Relaxed crystal structures

Lu2Ge2O7 (P41212), relaxed in HSE06:
{"group": "P4_12_12", "cell": {"a": 6.742, "c": 12.261}, "sites": [["Lu", "8b", 0.8735, 0.356, 0.1352], ["Ge", "8b", 0.9, 0.1496, 0.6178], ["O", "4a", 0.8072, 0.1928, 0.75], ["O", "8b", 0.0787, 0.9644, 0.6208], ["O", "8b", 0.0641, 0.3373, 0.5705], ["O", "8b", 0.6797, 0.1419, 0.5444]]}

Hf2GeO6 (I41/a), relaxed in HSE06:
{"group": "I4_1/a", "origin": 1, "cell": {"a": 4.945, "c": 31.299}, "sites": [["Hf", "4a", 0, 0, 0], ["Hf", "4b", 0, 0, 0.5], ["Hf", "8e", 0, 0, 0.6664], ["Ge", "8e", 0, 0, 0.1652], ["O", "16f", 0.3098, 0.199, 0.03], ["O", "16f", 0.1969, 0.731, 0.0546], ["O", "16f", 0.2605, 0.3208, 0.1121]]}

Hf7Ge3O20 (I41/a), relaxed in HSE06:
{"group": "I4_1/a", "origin": 1, "cell": {"a": 4.959, "c": 52.551}, "sites": [["Ge", "4a", 0, 0, 0], ["Ge", "8e", 0, 0, 0.6012], ["Hf", "4b", 0, 0, 0.5], ["Hf", "8e", 0, 0, 0.2021], ["Hf", "8e", 0, 0, 0.6976], ["Hf", "8e", 0, 0, 0.1002], ["O", "16f", 0.199, 0.2321, 0.0172], ["O", "16f", 0.3124, 0.7047, 0.0323], ["O", "16f", 0.1831, 0.2049, 0.0679], ["O", "16f", 0.3125, 0.7407, 0.0836], ["O", "16f", 0.2371, 0.323, 0.1171]]}

Hf2GeO6 (C2/c), relaxed in HSE06:
{"group": "C2/c", "cell": {"a": 11.43, "b": 4.893, "c": 7.629, "beta": 113.86}, "sites": [["Ge", "4e", 0, 0.0387, 0.25], ["Hf", "8f", 0.1695, 0.5039, 0.5674], ["O", "8f", 0.0047, 0.2686, 0.432], ["O", "8f", 0.8664, 0.8207, 0.145], ["O", "8f", 0.2223, 0.6579, 0.8373]]}

Hf11Ge5O32 (P-4), relaxed in HSE06:
{"group": "P-4", "cell": {"a": 4.954, "c": 20.939}, "sites": [["Ge", "1a", 0, 0, 0], ["Ge", "2g", 0, 0.5, 0.1217], ["Ge", "2g", 0, 0.5, 0.6249], ["Hf", "1c", 0.5, 0.5, 0], ["Hf", "2g", 0, 0.5, 0.8763], ["Hf", "2e", 0, 0, 0.2446], ["Hf", "2f", 0.5, 0.5, 0.2541], ["Hf", "2g", 0, 0.5, 0.3748], ["Hf", "1b", 0, 0, 0.5], ["Hf", "1d", 0.5, 0.5, 0.5], ["O", "4h", 0.265, 0.1715, 0.0412], ["O", "4h", 0.2654, 0.6737, 0.0818], ["O", "4h", 0.1878, 0.2592, 0.1658], ["O", "4h", 0.3158, 0.7955, 0.2046], ["O", "4h", 0.1902, 0.2974, 0.2942], ["O", "4h", 0.295, 0.7751, 0.3311], ["O", "4h", 0.2807, 0.2111, 0.4192], ["O", "4h", 0.1982, 0.6959, 0.4549]]}

Hf11Ge5O32 (P-4), relaxed in r2SCAN:
{"group": "P-4", "cell": {"a": 4.955, "c": 20.949}, "sites": [["Ge", "1a", 0, 0, 0], ["Ge", "2g", 0, 0.5, 0.1218], ["Ge", "2g", 0, 0.5, 0.625], ["Hf", "1c", 0.5, 0.5, 0], ["Hf", "2g", 0, 0.5, 0.8763], ["Hf", "2e", 0, 0, 0.2454], ["Hf", "2f", 0.5, 0.5, 0.2532], ["Hf", "2g", 0, 0.5, 0.3747], ["Hf", "1b", 0, 0, 0.5], ["Hf", "1d", 0.5, 0.5, 0.5], ["O", "4h", 0.2652, 0.1724, 0.0412], ["O", "4h", 0.2655, 0.6748, 0.0819], ["O", "4h", 0.1898, 0.2606, 0.1661], ["O", "4h", 0.3146, 0.7965, 0.2046], ["O", "4h", 0.1916, 0.2987, 0.2941], ["O", "4h", 0.2921, 0.7772, 0.3309], ["O", "4h", 0.2814, 0.2124, 0.419], ["O", "4h", 0.1979, 0.6962, 0.455]]}

Hf11Ge5O32 (P-4), relaxed in HSE06:
{"group": "P-4", "cell": {"a": 7.008, "c": 10.453}, "sites": [["Ge", "1a", 0, 0, 0], ["Ge", "4h", 0.2539, 0.2518, 0.2485], ["Hf", "1c", 0.5, 0.5, 0], ["Hf", "2g", 0, 0.5, 0.0058], ["Hf", "4h", 0.2441, 0.7501, 0.2495], ["Hf", "1b", 0, 0, 0.5], ["Hf", "1d", 0.5, 0.5, 0.5], ["Hf", "2g", 0, 0.5, 0.5019], ["O", "4h", 0.2217, 0.9546, 0.082], ["O", "4h", 0.7428, 0.4455, 0.0909], ["O", "4h", 0.4693, 0.2292, 0.1586], ["O", "4h", 0.0355, 0.2837, 0.1678], ["O", "4h", 0.2405, 0.0357, 0.3352], ["O", "4h", 0.2654, 0.4655, 0.3388], ["O", "4h", 0.5537, 0.246, 0.4085], ["O", "4h", 0.054, 0.7473, 0.4116]]}

Hf11Ge5O32 (P2), relaxed in HSE06:
{"group": "P2", "cell": {"a": 19.145, "b": 5.504, "c": 5.063, "beta": 88.58}, "sites": [["Ge", "1a", 0, 0.18, 0], ["Hf", "1b", 0, 0.8226, 0.5], ["Hf", "2e", 0.1276, 0.6892, -0.0293], ["Hf", "2e", 0.1256, 0.2982, 0.4653], ["Hf", "2e", 0.2593, 0.1851, -0.0477], ["Hf", "2e", 0.2599, 0.7982, 0.4523], ["Ge", "2e", 0.3792, 0.6469, -0.0177], ["Ge", "2e", 0.3792, 0.3341, 0.4822], ["Hf", "1c", 0.5, 0.1742, 0], ["Hf", "1d", 0.5, 0.8069, 0.5], ["O", "2e", 0.0628, 0.3973, 0.1463], ["O", "2e", 0.0739, 0.6089, 0.6412], ["O", "2e", 0.0543, 0.115, 0.6942], ["O", "2e", 0.0587, 0.922, 0.1675], ["O", "2e", 0.1851, 0.3911, 0.7872], ["O", "2e", 0.1855, 0.5857, 0.2861], ["O", "2e", 0.1999, 0.0845, 0.2803], ["O", "2e", 0.2004, 0.8969, 0.7791], ["O", "2e", 0.3252, 0.3989, 0.1761], ["O", "2e", 0.3251, 0.5823, 0.6761], ["O", "2e", 0.3171, 0.1077, 0.6128], ["O", "2e", 0.317, 0.8731, 0.1126], ["O", "2e", 0.4312, 0.3893, 0.7984], ["O", "2e", 0.4312, 0.5918, 0.2986], ["O", "2e", 0.4423, 0.111, 0.342], ["O", "2e", 0.4423, 0.87, 0.842]]}
